Relaxed structures: Fm-3m Co2FeSi(110) on Pm-3m CuAu3(110)

1 cell of Co2FeSi(110) on 1 of CuAu3(110), with [1-10] along [001]; the film is strained by +1.2% and +1.2% in the plane and −1.3% along its normal. The learned potential PET-MAD placed the film on the substrate, for up to three pairs of terminations. DFT then relaxed up to 6 Å on each side of the interface, with the rest of the substrate held and the rest of the film rigid, and the same atoms of each slab alone.

The interface (15 Au, 12 Co, 5 Cu, 6 Fe and 6 Si atoms), relaxed in r2SCAN+rVV10:
44
Lattice="3.9988 0 0 0 5.6551 0 0 0 38.4" pbc="T T F"
Au 2 1.36 7.018
Au 2.001 4.301 7.022
Cu 0 0.005 8.294
Au 0.001 2.829 8.328
Au 1.999 1.426 9.824
Au 1.999 4.231 9.825
Au 0 0.001 11.206
Cu 3.998 2.83 11.211
Au 1.999 1.414 12.633
Au 1.999 4.241 12.633
Cu 0 0 14.047
Au 0 2.828 14.047
Au 2.007 1.423 15.471
Au 2.007 4.247 15.467
Au 0.018 0.009 16.881
Cu 0.013 2.836 16.859
Au 2.022 1.414 18.319
Au 2.023 4.264 18.315
Cu 3.943 0.014 19.642
Au 0.043 2.842 19.582
Fe 2.15 2.843 21.485
Si 2.179 0.015 21.598
Co 0.187 1.388 21.717
Co 0.187 4.297 21.717
Si 0.181 2.843 23.535
Fe 0.181 0.016 23.586
Co 2.18 1.441 23.561
Co 2.18 4.246 23.561
Si 2.185 0.016 25.507
Co 0.186 1.444 25.528
Fe 2.185 2.844 25.504
Co 0.186 4.244 25.528
Fe 0.19 0.016 27.465
Co 2.189 1.43 27.465
Si 0.19 2.844 27.465
Co 2.189 4.258 27.465
Si 2.189 0.016 29.414
Co 0.19 1.43 29.414
Fe 2.189 2.844 29.414
Co 0.19 4.258 29.414
Fe 0.19 0.016 31.363
Co 2.189 1.43 31.363
Si 0.19 2.844 31.363
Co 2.189 4.258 31.363

The strained slab of Fm-3m Co2FeSi(110) alone (12 Co, 6 Fe and 6 Si atoms), relaxed in r2SCAN+rVV10:
24
Lattice="3.9988 0 0 0 5.6551 0 0 0 23.04" pbc="T T F"
Si 2.264 0.03 6.626
Fe 2.264 2.857 6.62
Co 0.246 1.4 6.709
Co 0.283 4.314 6.709
Si 0.264 2.857 8.548
Fe 0.264 0.03 8.601
Co 2.268 1.449 8.608
Co 2.259 4.266 8.608
Si 2.264 0.03 10.544
Fe 2.264 2.857 10.541
Co 0.264 1.458 10.557
Co 0.265 4.257 10.557
Fe 0.264 0.03 12.495
Co 2.264 1.444 12.495
Si 0.264 2.857 12.495
Co 2.264 4.271 12.495
Si 2.264 0.03 14.443
Co 0.264 1.444 14.443
Fe 2.264 2.857 14.443
Co 0.264 4.271 14.443
Fe 0.264 0.03 16.392
Co 2.264 1.444 16.392
Si 0.264 2.857 16.392
Co 2.264 4.271 16.392

The interface (15 Au, 12 Co, 5 Cu, 6 Fe and 6 Si atoms), relaxed in r2SCAN+rVV10:
44
Lattice="3.9988 0 0 0 5.6551 0 0 0 38.4" pbc="T T F"
Au 0.001 5.654 6.972
Cu 0.001 2.828 7.119
Au 2 1.435 8.145
Au 2 4.219 8.147
Cu 3.994 0.001 9.691
Au 0 2.828 9.728
Au 1.999 1.402 11.067
Au 1.999 4.251 11.068
Au 0 0 12.49
Cu 0 2.828 12.49
Au 1.999 1.414 13.904
Au 1.999 4.241 13.904
Cu 0.004 0 15.315
Au 0.006 2.828 15.313
Au 2.009 1.418 16.727
Au 2.014 4.23 16.739
Au 0.006 0.003 18.103
Cu 0.004 2.814 18.122
Au 2.093 1.43 19.541
Au 1.868 4.197 19.548
Fe 0.298 1.416 21.529
Si 0.319 4.228 21.659
Co 2.345 5.621 21.741
Co 2.347 2.845 21.751
Co 0.328 0.004 23.593
Si 2.328 1.405 23.575
Co 0.328 2.808 23.596
Fe 2.326 4.236 23.617
Fe 0.331 1.407 25.54
Si 0.33 4.234 25.546
Co 2.329 0.006 25.565
Co 2.33 2.807 25.564
Si 2.336 1.407 27.502
Co 0.337 2.821 27.502
Fe 2.336 4.234 27.502
Co 0.337 5.648 27.502
Fe 0.337 1.407 29.45
Co 2.336 2.821 29.45
Si 0.337 4.234 29.45
Co 2.336 5.648 29.45
Si 2.336 1.407 31.399
Co 0.337 2.821 31.399
Fe 2.336 4.234 31.399
Co 0.337 5.648 31.399

The interface (15 Au, 12 Co, 5 Cu, 6 Fe and 6 Si atoms), relaxed in r2SCAN+rVV10:
44
Lattice="3.9988 0 0 0 5.6551 0 0 0 38.4" pbc="T T F"
Au 2.003 4.532 6.617
Au 0.003 2.819 7.712
Cu 0.003 5.654 7.845
Au 2.001 1.325 8.958
Au 1.999 4.126 9.289
Au 0.001 0.047 10.586
Cu 0 2.774 10.579
Au 1.999 1.414 12.003
Au 1.999 4.241 12.003
Cu 0 0 13.417
Au 0 2.828 13.417
Au 2 4.337 14.736
Au 1.999 1.504 14.93
Au 0.002 0.035 16.276
Cu 3.995 2.711 16.315
Au 1.99 4.006 17.421
Au 2.031 1.318 17.979
Cu 0.035 5.583 18.906
Au 0.039 2.44 19.793
Au 2.038 4.502 20.004
Fe 0.036 4.367 21.891
Si 0.036 1.405 22.032
Co 2.036 2.834 22.002
Co 2.036 0.102 22.163
Co 0.037 2.904 23.934
Si 2.036 4.282 23.934
Co 0.037 0.049 23.984
Fe 2.036 1.512 23.973
Co 2.037 0.061 25.92
Si 0.037 1.488 25.906
Co 2.036 2.914 25.929
Fe 0.037 4.307 25.905
Co 0.037 0.07 27.863
Fe 2.036 1.483 27.863
Co 0.037 2.897 27.863
Si 2.036 4.311 27.863
Co 2.036 0.07 29.812
Si 0.037 1.483 29.812
Co 2.036 2.897 29.812
Fe 0.037 4.311 29.812
Co 0.037 0.07 31.761
Fe 2.036 1.483 31.761
Co 0.037 2.897 31.761
Si 2.036 4.311 31.761
